Relaxed crystal structures

Cs3VTe4 (I-43m), relaxed in r2SCAN:
{"group": "I-43m", "cell": {"a": 9.149}, "sites": [["Cs", "6b", 0, 0.5, 0.5], ["V", "2a", 0, 0, 0], ["Te", "8c", 0.1584, 0.1584, 0.1584]]}

CsTaTe3 (P63mc), relaxed in r2SCAN:
{"group": "P6_3mc", "cell": {"a": 8.239, "c": 6.36}, "sites": [["Cs", "2b", "1/3", "2/3", 0.75], ["Ta", "2a", 0, 0, 0.0068], ["Te", "6c", 0.161, 0.839, 0.2512]]}

Cs2Cd3Te4 (Ibam), relaxed in r2SCAN:
{"group": "Ibam", "cell": {"a": 6.809, "b": 13.268, "c": 15.719}, "sites": [["Cs", "8j", 0.2308, 0.1222, 0], ["Cd", "4b", 0.5, 0, 0.25], ["Cd", "8g", 0, 0.2272, 0.25], ["Te", "16k", 0.2244, 0.3688, 0.1429]]}

Cs2Ag2ZrTe4 (P42/mcm), relaxed in r2SCAN:
{"group": "P4_2/mcm", "cell": {"a": 6.614, "c": 15.495}, "sites": [["Cs", "4j", 0.2586, 0.2586, 0.5], ["Zr", "2b", 0, 0, 0.25], ["Ag", "4e", 0, 0.5, 0.25], ["Te", "8o", 0.2397, 0.2397, 0.1461]]}

Cs2Na2TiTe4 (P42/mcm), relaxed in r2SCAN:
{"group": "P4_2/mcm", "cell": {"a": 7.166, "c": 15.155}, "sites": [["Cs", "4j", 0.2574, 0.2574, 0.5], ["Ti", "2b", 0, 0, 0.25], ["Na", "4e", 0, 0.5, 0.25], ["Te", "8o", 0.2067, 0.2067, 0.1447]]}

CsNaHgTe2 (I-4m2), relaxed in r2SCAN:
{"group": "I-4m2", "cell": {"a": 4.809, "c": 15.832}, "sites": [["Cs", "2a", 0, 0, 0], ["Na", "2c", 0, 0.5, 0.25], ["Hg", "2d", 0, 0.5, 0.75], ["Te", "4e", 0, 0, 0.361]]}

CsKHgTe2 (I-4m2), relaxed in r2SCAN:
{"group": "I-4m2", "cell": {"a": 5.061, "c": 15.85}, "sites": [["Cs", "2a", 0, 0, 0], ["K", "2c", 0, 0.5, 0.25], ["Hg", "2d", 0, 0.5, 0.75], ["Te", "4e", 0, 0, 0.3688]]}

Cs2Na2PbTe4 (P42/mcm), relaxed in r2SCAN:
{"group": "P4_2/mcm", "cell": {"a": 7.227, "c": 15.602}, "sites": [["Cs", "4j", 0.2403, 0.2403, 0.5], ["Pb", "2b", 0, 0, 0.25], ["Na", "4e", 0, 0.5, 0.25], ["Te", "8o", 0.2232, 0.2232, 0.1393]]}

CsNaPbTe2 (I-4m2), relaxed in r2SCAN:
{"group": "I-4m2", "cell": {"a": 5.094, "c": 16.263}, "sites": [["Cs", "2a", 0, 0, 0], ["Na", "2c", 0, 0.5, 0.25], ["Pb", "2d", 0, 0.5, 0.75], ["Te", "4e", 0, 0, 0.3652]]}

CsNaSnTe2 (I-4m2), relaxed in r2SCAN:
{"group": "I-4m2", "cell": {"a": 5.078, "c": 16.05}, "sites": [["Cs", "2a", 0, 0, 0], ["Na", "2c", 0, 0.5, 0.25], ["Sn", "2d", 0, 0.5, 0.75], ["Te", "4e", 0, 0, 0.3635]]}

CsLiPbTe2 (I-4m2), relaxed in r2SCAN:
{"group": "I-4m2", "cell": {"a": 4.997, "c": 16.133}, "sites": [["Cs", "2a", 0, 0, 0], ["Li", "2c", 0, 0.5, 0.25], ["Pb", "2d", 0, 0.5, 0.75], ["Te", "4e", 0, 0, 0.363]]}

CsNaCdTe2 (I-4m2), relaxed in r2SCAN:
{"group": "I-4m2", "cell": {"a": 4.819, "c": 15.888}, "sites": [["Cs", "2a", 0, 0, 0], ["Na", "2c", 0, 0.5, 0.25], ["Cd", "2d", 0, 0.5, 0.75], ["Te", "4e", 0, 0, 0.3586]]}
